Relaxed structures: amorphous Co88P12

A learned potential made each cell by melting and quenching, and DFT then relaxed it at 0 K.

A cell of the glass, with its volume free (Co88P12), relaxed in r2SCAN:
100
Lattice="10.3174 0 0 0 10.3174 0 0 0 10.3174" pbc="T T T"
Co 4.316 1.161 0.064
Co 7.752 3.547 0.242
Co 5.826 5.122 0.283
P 1.331 6.302 0.26
Co 8.103 9.679 0.469
Co 3.628 5.824 0.739
Co 5.791 9.446 0.847
Co 2.373 10.28 0.79
Co 8.735 1.563 1.01
Co 5.558 2.874 1.242
Co 1.537 4.204 1.218
Co 0.761 1.704 1.345
Co 3.707 8.184 1.471
Co 7.829 5.389 1.684
Co 6.116 7.088 1.705
P 8.393 7.664 1.675
Co 1.307 8.47 1.672
Co 3.042 2.227 1.822
Co 9.632 3.716 1.821
Co 10.1 6.265 1.968
Co 9.718 9.71 2.104
Co 6.668 0.988 2.162
Co 4.141 0.263 2.329
Co 2.192 6.498 2.455
Co 7.493 3.154 2.741
Co 5.602 4.773 2.652
Co 3.32 4.309 2.941
P 5.193 8.633 2.973
Co 7.272 9.123 2.969
Co 1.459 0.152 3.116
Co 9.478 1.58 3.24
Co 1.332 2.731 3.386
P 0.756 4.904 3.385
Co 4.976 2.549 3.524
Co 4.328 6.602 3.504
Co 8.903 5.026 3.934
Co 9.015 7.61 3.859
Co 6.769 6.285 3.96
Co 0.939 8.022 3.978
Co 3.244 8.794 4.061
Co 5.333 0.151 4.353
Co 3.136 1.119 4.368
Co 9.737 9.945 4.498
Co 7.386 1.295 4.581
Co 2.263 5.795 4.685
P 8.818 3 4.908
Co 6.657 3.803 4.881
Co 4.494 4.76 5.078
Co 5.741 8.201 5.105
P 7.705 9.316 5.089
Co 0.626 1.555 5.327
Co 2.751 3.267 5.281
Co 0.489 4.016 5.449
Co 1.636 9.818 5.582
P 8.211 6.627 5.659
Co 4.977 2.034 5.844
Co 0.035 6.267 5.798
Co 3.921 6.895 6.035
P 1.867 7.594 6.064
Co 3.959 9.58 6.238
Co 6.185 6.063 6.381
Co 8.326 4.637 6.482
Co 8.647 0.265 6.648
Co 10.12 8.561 6.556
Co 6.227 10.293 6.568
Co 2.823 1.268 6.746
Co 2.285 5.095 6.907
Co 9.494 2.496 6.96
P 5.666 4.013 6.962
Co 7.452 8.178 7.021
Co 7.041 2.224 7.101
Co 1.401 2.89 7.502
Co 5.211 8.015 7.592
Co 0.481 0.629 7.689
Co 3.683 3.271 7.789
Co 10.311 4.725 7.809
Co 4.885 1.009 8.102
Co 9.057 6.725 8.061
Co 1.155 6.811 8.077
Co 4.292 5.573 8.379
P 8.323 3.622 8.477
Co 6.976 5.481 8.568
P 0.876 8.93 8.575
Co 8.911 9.178 8.592
Co 2.614 0.009 8.661
Co 8.553 1.21 8.863
Co 6.57 9.555 8.861
Co 5.762 3.244 9.074
Co 1.907 4.604 9.212
P 4.337 9.341 9.465
Co 10.192 2.893 9.624
Co 2.125 2.071 9.659
Co 5.136 7.291 9.825
Co 7.536 7.394 9.828
Co 2.516 7.986 9.778
Co 0.1 0.165 10.085
Co 6.632 1.277 10.053
Co 9.539 5.272 10.066
Co 10.06 7.845 10.246
Co 3.771 3.64 10.282

A cell of the glass, with its volume free (Co88P12), relaxed in r2SCAN:
100
Lattice="10.2971 0 0 0 10.2971 0 0 0 10.2971" pbc="T T T"
Co 1.864 1.442 0.128
Co 4.339 4.381 0.106
Co 3.087 8.21 0.155
Co 8.3 4.45 0.307
Co 0.136 3.057 0.362
Co 9.828 0.546 0.469
Co 6.427 2.948 0.694
P 5.305 7.69 0.786
Co 4.119 1.927 0.876
Co 6.258 5.606 1.131
Co 1.278 6.847 1.07
Co 1.102 9.292 1.283
Co 5.139 9.855 1.376
Co 7.429 0.69 1.545
Co 2.286 3.823 1.456
Co 3.67 6.178 1.542
Co 8.935 6.628 1.528
Co 7.268 8.478 1.566
P 3.011 10.233 1.807
Co 9.076 2.311 2.126
Co 10.031 4.637 2.072
P 4.732 3.68 2.189
Co 0.877 1.168 2.299
Co 7.312 3.841 2.746
Co 9.269 10.008 2.695
Co 5.625 1.664 2.79
P 0.182 7.895 2.827
Co 2.74 8.188 2.768
Co 5.09 7.843 2.941
Co 2.963 1.809 2.97
Co 1.618 5.568 3.035
P 7.381 6.188 3.058
Co 5.36 5.355 3.348
Co 1.037 3.22 3.476
Co 6.598 9.756 3.478
Co 8.373 8.036 3.643
Co 4.255 9.967 3.76
P 3.494 6.319 3.906
Co 7.776 1.532 3.99
Co 3.328 3.982 4.041
Co 9.663 6.058 4.126
Co 9.175 3.694 4.202
Co 1.808 10.003 4.33
Co 10.139 1.256 4.414
Co 5.831 3.271 4.606
Co 1.448 7.401 4.623
P 4.253 1.674 4.692
Co 6.248 7.443 4.854
Co 7.208 5.215 5.009
Co 3.737 8.052 5.25
Co 10.037 9.126 5.153
Co 1.243 4.826 5.313
Co 2.138 2.159 5.377
Co 7.722 9.546 5.45
Co 4.683 5.48 5.626
Co 6.179 1.012 5.774
Co 7.824 2.983 5.969
Co 8.307 7.306 5.987
Co 3.402 0.053 6.1
Co 0.026 2.962 6.181
Co 9.101 5.013 6.312
Co 8.856 1.036 6.46
Co 0.214 6.836 6.498
Co 4.377 2.699 6.587
Co 1.652 8.679 6.614
Co 0.853 0.522 6.658
Co 5.716 8.823 6.687
P 6.094 4.114 6.76
Co 2.499 6.283 6.883
P 2.419 3.693 7.021
P 4.545 7.008 7.182
Co 6.543 6.204 7.34
Co 9.53 8.815 7.596
Co 7.254 0.055 7.835
Co 4.88 0.507 7.804
Co 0.709 4.853 7.834
Co 2.596 1.46 7.993
Co 6.676 2.356 7.975
Co 4.158 4.734 7.976
P 7.465 8.122 7.982
Co 3.44 8.67 8.065
Co 8.789 3.808 8.315
Co 0.343 2.269 8.462
Co 9.025 6.272 8.468
P 9.474 0.432 8.576
Co 1.063 7.393 8.669
Co 4.569 2.562 9.004
Co 1.258 9.79 9.015
Co 6.449 4.554 9.128
Co 5.622 8.928 9.248
Co 2.265 3.556 9.334
Co 4.829 6.554 9.349
Co 2.565 5.873 9.575
Co 3.642 0.128 9.722
Co 8.251 2 9.786
Co 6.06 0.888 9.9
Co 7.334 7.007 9.87
Co 7.955 9.539 9.909
Co 0.189 5.326 10.069
Co 9.798 8.184 10.228

A cell of the glass, with its volume free (Co88P12), relaxed in r2SCAN:
100
Lattice="10.2958 0 0 0 10.2958 0 0 0 10.2958" pbc="T T T"
Co 5.659 0.073 0.157
Co 7.69 1.75 0.29
Co 5.516 2.461 0.427
Co 2.682 6.478 0.514
Co 3.155 3.332 0.753
Co 10.017 0.063 0.865
Co 1.155 4.471 0.852
P 9.342 5.804 0.861
Co 3.378 8.866 0.86
Co 9.238 3.469 1.028
Co 5.104 4.733 0.992
Co 3.79 1.098 1.434
Co 0.976 2.078 1.409
Co 7.205 6.028 1.369
Co 1.021 8.416 1.368
Co 7.81 9.751 1.381
Co 4.857 7.073 1.466
Co 7.1 3.591 2.043
P 6.709 8.031 2.168
Co 8.845 1.503 2.291
Co 0.729 6.19 2.27
Co 8.994 7.592 2.344
Co 6.389 1.259 2.401
Co 3.268 5.153 2.447
Co 4.68 3.15 2.604
Co 4.793 9.498 2.601
Co 2.13 10.228 2.751
Co 2.862 7.517 2.862
Co 8.75 5.086 2.962
Co 0.299 3.636 3.05
Co 9.741 9.661 3.095
Co 2.529 2.612 3.221
Co 5.616 5.349 3.281
P 0.456 1.276 3.48
P 0.788 8.082 3.649
Co 4.393 1.141 3.844
Co 7.164 9.426 3.818
Co 8.594 2.884 4.047
Co 7.445 6.91 4.03
Co 5.171 7.736 4.028
Co 1.678 5.201 4.155
Co 6.22 3.211 4.351
Co 3.146 9.086 4.559
P 6.614 1.056 4.696
Co 9.868 6.467 4.658
Co 8.791 0.626 4.822
Co 3.628 6.246 4.835
Co 4.045 3.933 4.968
Co 7.712 4.765 5.079
P 1.901 3.303 5.335
Co 0.819 9.896 5.264
Co 2.693 1.182 5.427
Co 9.974 4.269 5.505
Co 8.998 8.64 5.455
Co 0.235 1.955 5.585
Co 5.752 5.857 5.612
Co 1.668 7.408 5.573
Co 5.017 9.835 5.657
Co 6.605 8.152 5.966
Co 5.243 1.976 6.144
Co 7.855 2.441 6.3
P 8.25 6.601 6.297
Co 1.836 5.148 6.517
Co 4.331 7.702 6.581
Co 7.236 0.086 6.705
Co 2.662 9.259 6.915
Co 5.967 3.971 7.036
Co 9.467 0.496 7.142
Co 3.184 3.089 7.217
Co 4.036 5.439 7.225
P 3.911 0.805 7.294
Co 0.364 8.542 7.32
Co 8.258 4.653 7.417
Co 10.185 6.167 7.38
Co 0.572 3.322 7.501
Co 1.587 0.956 7.752
Co 6.348 6.537 7.797
Co 8.243 8.312 7.838
Co 2.272 6.976 7.876
Co 5.836 9.158 8.103
Co 6.194 1.738 8.437
P 8.335 2.61 8.451
Co 2.291 4.807 8.911
Co 4.688 4.063 9.029
Co 3.788 9.748 9.046
P 0.038 9.951 9.011
Co 8.335 6.274 9.235
Co 4.241 7.411 9.167
Co 7.951 10.245 9.174
Co 3.784 1.812 9.255
Co 9.834 4.373 9.268
Co 10.057 1.794 9.432
P 1.715 2.705 9.438
Co 1.751 8.56 9.423
Co 7.113 4.113 9.692
Co 0.61 6.5 9.701
P 5.948 6.091 9.844
Co 6.802 8.157 10.06
Co 9.319 8.286 10.106
Co 1.962 0.478 10.294

A cell of the glass, with its volume free (Co88P12), relaxed in r2SCAN:
100
Lattice="10.2973 0 0 0 10.2973 0 0 0 10.2973" pbc="T T T"
Co 0.486 1.533 0.002
Co 8.357 0.74 0.371
P 3.15 4.311 0.378
Co 3.781 9.787 0.423
Co 2.751 2.085 0.487
Co 9.363 5.527 0.643
Co 8.777 3.167 0.666
Co 0.918 3.755 0.661
Co 1.998 6.187 0.82
Co 4.921 3.228 1.111
Co 1.877 8.598 1.344
Co 6.874 4.538 1.379
Co 8.383 8.055 1.39
Co 4.007 7.51 1.49
Co 10.16 9.7 1.47
Co 6.223 6.899 1.729
Co 5.94 9.349 1.807
Co 7.011 1.95 2.003
Co 1.927 0.672 2.138
Co 9.747 1.754 2.203
Co 4.427 5.271 2.153
Co 4.392 1.249 2.332
Co 0.251 7.096 2.258
Co 2.845 3.437 2.567
Co 8.093 10.141 2.618
Co 0.242 4.489 2.717
Co 8.514 6.051 2.863
Co 3.735 9.364 2.851
Co 8.225 3.711 3.096
Co 2.309 5.774 3.165
P 1.085 2.418 3.446
Co 5.495 3.336 3.376
Co 7.012 7.948 3.622
Co 2.004 7.986 3.624
Co 6.297 5.526 3.704
Co 4.413 7.102 3.803
Co 0.24 10.181 3.772
Co 6.108 1.212 4.023
Co 9.344 8.176 4.044
Co 8.698 1.555 4.339
Co 3.406 2.063 4.373
Co 4.034 4.723 4.528
Co 0.338 6.096 4.582
Co 5.299 9.399 4.556
Co 2.493 10.249 4.607
P 7.67 9.775 4.719
Co 1.79 3.991 4.949
Co 9.653 3.878 5.023
Co 7.272 3.331 5.162
Co 8.05 6.114 5.179
Co 0.798 1.587 5.42
Co 2.59 6.34 5.555
Co 5.882 7.335 5.637
Co 0.93 8.407 5.569
Co 3.561 8.438 5.814
Co 5.029 2.689 5.882
Co 5.868 5.015 6.006
Co 9.548 10.235 6.016
Co 4.328 0.411 6.235
Co 6.879 0.888 6.214
P 9.734 6.885 6.437
Co 8.022 8.341 6.379
Co 2.771 2.137 6.691
Co 8.918 2.284 6.742
Co 3.425 4.446 6.807
P 0.692 3.181 6.869
Co 8.392 4.679 6.947
Co 1.912 10.003 6.904
Co 0.92 5.315 7.108
Co 6.036 9.065 7.422
Co 6.656 3.062 7.547
Co 4.448 6.855 7.462
Co 2.019 7.577 7.652
Co 10.104 8.671 7.735
Co 6.84 6.621 7.796
Co 0.388 1.087 8.004
Co 8.154 0.199 8.075
Co 5.437 1.106 8.112
P 5.403 4.833 8.083
Co 3.867 9.214 8.171
Co 9.218 6.309 8.504
Co 2.925 1.023 8.723
Co 1.939 3.259 8.738
Co 9.885 3.764 8.746
P 8.356 2.27 8.866
Co 4.322 3.186 8.931
Co 2.939 5.569 8.861
Co 7.96 8.388 9.077
Co 7.502 4.628 9.264
P 0.783 5.539 9.388
Co 1.649 9.428 9.351
P 9.756 9.78 9.56
P 3.141 7.687 9.683
Co 5.459 7.948 9.729
Co 6.361 10.076 9.85
Co 6.576 2.456 9.981
Co 5.188 5.56 10.122
P 7.392 6.575 10.192
Co 0.027 7.684 10.191
P 4.78 1.307 10.277
